Relaxed structures: Pnma NiGe(101) on R3c Ag3AsS3(11-20)

2 cells of NiGe(101) on 1 of Ag3AsS3(11-20), with [010] along [1-10-1]; the film is strained by +3.3% and −1.7% in the plane and +0.0% along its normal. The learned potential PET-MAD placed the film on the substrate, for up to three pairs of terminations. DFT then relaxed up to 6 Å on each side of the interface, with the rest of the substrate held and the rest of the film rigid, and the same atoms of each slab alone.

The interface (30 Ag, 10 As, 24 Ge, 24 Ni and 30 S atoms), relaxed in r2SCAN+rVV10:
118
Lattice="6.8511 0 0 -3.0532 7.9772 0 0 0 50.4" pbc="T T F"
S 1.017 4.064 6.53
S 5.815 0.233 7.01
Ag -1.056 2.794 7.104
Ag -0.698 5.55 7.298
Ag 0.678 7.84 8.249
As 2.194 4.741 8.35
S 3.59 2.913 8.449
As 0.295 0.805 8.715
S -1.448 6.929 9.072
Ag -1.381 3.795 9.84
S 1.023 4.209 10.284
S 5.685 0.377 10.43
Ag 3.119 1.812 10.611
Ag 0.36 6.391 11.21
Ag 3.535 6.383 11.614
Ag -0.125 1.601 12.226
S 4.467 4.244 12.281
S 2.37 0.349 12.407
Ag 2.184 3.764 13.001
S 2.108 6.998 13.939
As 3.847 0.886 14.066
As -1.105 4.875 14.066
S 0.209 3.009 14.192
Ag -2.768 7.753 15.13
S 4.269 4.338 15.724
S 2.568 0.255 15.851
Ag 1.774 5.59 15.906
Ag 1.636 2.394 16.518
Ag 5.061 2.394 16.971
S 5.993 0.255 17.638
Ag -1.651 5.59 17.583
S 0.843 4.338 17.765
Ag 0.657 7.753 18.358
S 3.634 3.009 19.296
As 0.422 0.886 19.423
As 2.321 4.875 19.423
S -1.318 6.998 19.549
Ag -1.242 3.764 20.488
S 5.795 0.349 21.081
S 1.041 4.244 21.208
Ag 3.301 1.601 21.263
Ag 0.109 6.383 21.875
Ag 3.535 6.383 22.328
Ag -0.125 1.601 22.94
S 4.467 4.244 22.995
S 2.37 0.349 23.122
Ag 2.184 3.764 23.715
S 2.108 6.998 24.653
As 3.847 0.886 24.78
As -1.105 4.875 24.78
S 0.209 3.009 24.907
Ag -2.768 7.753 25.845
S 4.269 4.338 26.438
S 2.568 0.255 26.565
Ag 1.774 5.59 26.62
Ag 1.765 2.41 27.337
Ag 5.007 2.633 28.05
Ag -1.688 5.862 28.034
S 0.731 4.356 28.401
S 6.149 0.543 28.6
Ag 0.889 7.872 29.178
S 3.542 3.403 30.147
S -1.177 7.02 30.076
As 0.755 1.074 30.295
As 1.794 4.872 30.349
S 0.344 3.698 31.618
Ag 4.911 4.901 31.633
Ag 0.413 7.309 32.055
S -0.013 0.285 32.34
Ag 3.506 2.149 32.289
Ni 5.143 0.576 33.734
Ni 0.176 4.526 33.696
Ni 1.701 0.598 33.758
Ni 3.641 4.555 33.928
Ge -1.516 6.233 33.879
Ge 1.981 6.176 33.858
Ge 5.259 2.919 34.393
Ge 1.876 2.957 34.364
Ge 3.429 0.858 35.315
Ge -0.011 0.891 35.354
Ge 0.273 5.563 35.908
Ge 3.693 5.577 36.047
Ni 0.144 3.228 36.089
Ni 3.559 3.233 36.147
Ni -1.409 7.261 36.088
Ni 2.04 7.256 36.082
Ni 3.49 0.949 37.641
Ni -1.442 4.974 37.577
Ni 1.937 4.965 37.58
Ni 0.055 0.934 37.655
Ge 1.819 2.626 37.718
Ge 5.257 2.633 37.72
Ge 2.082 7.345 38.391
Ge -1.325 7.357 38.395
Ge 0.242 5.235 39.215
Ge 3.668 5.235 39.215
Ge 0.145 1.972 39.918
Ge 3.571 1.972 39.918
Ni 1.903 3.661 39.952
Ni 5.328 3.661 39.952
Ni 0.374 7.617 40.017
Ni 3.8 7.617 40.017
Ni 1.841 1.429 41.497
Ni 5.266 1.429 41.497
Ni 0.328 5.389 41.501
Ni 3.754 5.389 41.501
Ge -1.354 7.035 41.64
Ge 2.072 7.035 41.64
Ge -1.44 3.781 42.27
Ge 1.985 3.781 42.27
Ge 0.105 1.718 43.321
Ge 3.53 1.718 43.321
Ni 1.788 0.058 43.717
Ni 5.214 0.058 43.717
Ni 0.268 4.053 43.752
Ni 3.694 4.053 43.752
Ge 0.436 6.38 43.884
Ge 3.861 6.38 43.884

The strained slab of Pnma NiGe(101) alone (24 Ge and 24 Ni atoms), relaxed in r2SCAN+rVV10:
48
Lattice="6.8511 0 0 -3.0532 7.9772 0 0 0 24" pbc="T T F"
Ge -1.497 6.356 6.938
Ge 1.93 6.269 6.995
Ni 5.149 0.623 7.078
Ni 1.712 0.683 7.067
Ni 0.144 4.66 7.112
Ni 3.685 4.663 7.106
Ge 1.881 3.042 7.515
Ge 5.301 2.972 7.539
Ge 0.007 0.929 8.544
Ge 3.43 0.952 8.529
Ge 0.263 5.635 9.198
Ge 3.712 5.657 9.188
Ni 0.152 3.28 9.335
Ni 3.559 3.294 9.335
Ni -1.389 7.302 9.342
Ni 2.005 7.282 9.336
Ni -1.467 5.018 10.813
Ni 1.969 5.024 10.808
Ni 0.066 0.997 10.871
Ni 3.489 0.992 10.863
Ge 1.831 2.682 10.93
Ge 5.251 2.68 10.922
Ge -1.329 7.403 11.626
Ge 2.096 7.407 11.622
Ge 0.247 5.287 12.435
Ge 3.673 5.287 12.435
Ge 0.15 2.025 13.139
Ge 3.576 2.025 13.139
Ni 1.908 3.713 13.172
Ni 5.333 3.713 13.172
Ni 0.379 7.669 13.237
Ni 3.805 7.669 13.237
Ni 1.846 1.481 14.717
Ni 5.271 1.481 14.717
Ni 0.333 5.441 14.721
Ni 3.759 5.441 14.721
Ge -1.349 7.087 14.86
Ge 2.077 7.087 14.86
Ge -1.435 3.833 15.49
Ge 1.99 3.833 15.49
Ge 0.11 1.77 16.541
Ge 3.535 1.77 16.541
Ni 1.793 0.11 16.938
Ni 5.219 0.11 16.938
Ni 0.273 4.105 16.972
Ni 3.699 4.105 16.972
Ge 0.441 6.432 17.104
Ge 3.866 6.432 17.104

The interface (30 Ag, 10 As, 24 Ge, 24 Ni and 30 S atoms), relaxed in r2SCAN+rVV10:
118
Lattice="6.8511 0 0 -3.0532 7.9772 0 0 0 51.2" pbc="T T F"
S 1.017 4.064 6.708
S 5.815 0.233 7.188
Ag -1.056 2.794 7.282
Ag -0.698 5.55 7.476
Ag 0.678 7.84 8.428
As 2.194 4.741 8.528
S 3.59 2.913 8.628
As 0.295 0.805 8.893
S -1.448 6.929 9.251
Ag -1.381 3.795 10.019
S 1.023 4.209 10.463
S 5.685 0.377 10.609
Ag 3.119 1.812 10.789
Ag 0.36 6.391 11.389
Ag 3.535 6.383 11.792
Ag -0.125 1.601 12.404
S 4.467 4.244 12.459
S 2.37 0.349 12.586
Ag 2.184 3.764 13.18
S 2.108 6.998 14.118
As 3.847 0.886 14.244
As -1.105 4.875 14.244
S 0.209 3.009 14.371
Ag -2.768 7.753 15.309
S 4.269 4.338 15.903
S 2.568 0.255 16.029
Ag 1.774 5.59 16.084
Ag 1.636 2.394 16.697
Ag 5.061 2.394 17.149
S 5.993 0.255 17.816
Ag -1.651 5.59 17.761
S 0.843 4.338 17.943
Ag 0.657 7.753 18.537
S 3.634 3.009 19.475
As 0.422 0.886 19.601
As 2.321 4.875 19.601
S -1.318 6.998 19.728
Ag -1.242 3.764 20.666
S 5.795 0.349 21.26
Ag 3.301 1.601 21.441
S 1.041 4.244 21.386
Ag 0.109 6.383 22.054
Ag 3.535 6.383 22.506
Ag -0.125 1.601 23.118
S 4.467 4.244 23.174
S 2.37 0.349 23.3
Ag 2.184 3.764 23.894
S 2.108 6.998 24.832
As 3.847 0.886 24.958
As -1.105 4.875 24.958
S 0.209 3.009 25.085
Ag -2.768 7.753 26.023
S 4.269 4.338 26.617
S 2.568 0.255 26.743
Ag 1.774 5.59 26.798
Ag 1.557 2.378 27.422
Ag 5.151 2.397 27.856
Ag -1.574 5.571 28.442
S 6.066 0.252 28.57
S 0.846 4.341 28.695
Ag 0.662 7.754 29.107
S 3.762 3.08 30.103
As 2.373 4.836 30.348
S -1.271 6.975 30.419
As 0.306 0.806 30.502
Ag 5.092 4.372 31.849
Ag 3.217 1.361 31.9
S 5.641 0.025 31.964
S 1.042 4.068 32.112
Ag -0.014 6.412 32.602
Ge 4.753 2.717 33.782
Ge 1.254 2.128 33.853
Ni 6.122 0.794 34.103
Ge -1.763 7.33 34.23
Ni 1.296 4.662 34.275
Ni 3.262 0.943 34.463
Ni -1.755 4.954 34.509
Ge 1.661 6.967 34.643
Ge 3.222 4.532 35.87
Ni 3.592 6.815 35.941
Ni -0.233 6.7 35.972
Ni 4.785 2.701 36.084
Ni 1.695 2.8 36.069
Ge -0.169 4.316 36.099
Ge -0.224 1.247 36.497
Ge 3.149 1.064 36.774
Ge 1.695 6.984 37.535
Ge -1.754 7.035 37.664
Ge 5.005 3.744 38.248
Ni 1.397 1.428 38.336
Ni 4.937 1.379 38.321
Ge 1.622 3.768 38.254
Ni -0.07 5.405 38.337
Ni 3.342 5.437 38.335
Ni -0.134 3.159 39.84
Ni 3.291 3.159 39.84
Ni -1.649 7.115 39.901
Ni 1.777 7.115 39.901
Ge -0.265 0.816 39.967
Ge 3.161 0.816 39.967
Ge 0.009 5.539 40.653
Ge 3.434 5.539 40.653
Ge 1.572 3.428 41.488
Ge 4.998 3.428 41.488
Ge 1.473 0.158 42.174
Ge 4.898 0.158 42.174
Ni -0.195 1.852 42.168
Ni 3.23 1.852 42.168
Ni -1.706 5.777 42.304
Ni 1.72 5.777 42.304
Ni 0.119 7.488 43.6
Ni 3.545 7.488 43.6
Ni 1.65 3.432 43.776
Ni 5.076 3.432 43.776
Ge -0.02 5.14 43.915
Ge 3.405 5.14 43.915
Ge -0.115 1.764 44.496
Ge 3.311 1.764 44.496

The strained slab of Pnma NiGe(101) alone (24 Ge and 24 Ni atoms), relaxed in r2SCAN+rVV10:
48
Lattice="6.8511 0 0 -3.0532 7.9772 0 0 0 24" pbc="T T F"
Ge 1.36 2.956 6.632
Ge 4.571 2.495 6.708
Ge 1.682 7.638 7.143
Ge -1.866 7.206 7.198
Ni 2.658 1.053 7.278
Ni -0.17 1.184 7.363
Ni 4.841 4.903 7.482
Ni 1.639 5.176 7.493
Ni 0.022 6.841 8.773
Ni 3.268 6.752 8.832
Ge -0.16 4.524 8.867
Ni 1.399 2.747 8.995
Ni 5.059 2.795 8.996
Ge 3.214 4.379 9.003
Ge 3.165 1.23 9.523
Ge -0.276 1.105 9.647
Ge -1.758 7.04 10.409
Ge 1.637 7.059 10.485
Ge 1.55 3.796 11.148
Ge 5.003 3.813 11.162
Ni -0.114 5.499 11.227
Ni 3.316 5.475 11.234
Ni 1.457 1.436 11.264
Ni 4.826 1.457 11.255
Ni -0.16 3.214 12.732
Ni 3.265 3.214 12.732
Ni -1.675 7.171 12.793
Ni 1.751 7.171 12.793
Ge -0.291 0.872 12.86
Ge 3.134 0.872 12.86
Ge -0.018 5.595 13.546
Ge 3.408 5.595 13.546
Ge 1.546 3.484 14.381
Ge 4.972 3.484 14.381
Ge 1.446 0.214 15.066
Ge 4.872 0.214 15.066
Ni -0.221 1.908 15.061
Ni 3.204 1.908 15.061
Ni -1.732 5.833 15.197
Ni 1.693 5.833 15.197
Ni 0.093 7.544 16.492
Ni 3.519 7.544 16.492
Ni 1.624 3.488 16.669
Ni 5.049 3.488 16.669
Ge -0.046 5.196 16.808
Ge 3.379 5.196 16.808
Ge -0.141 1.82 17.389
Ge 3.285 1.82 17.389
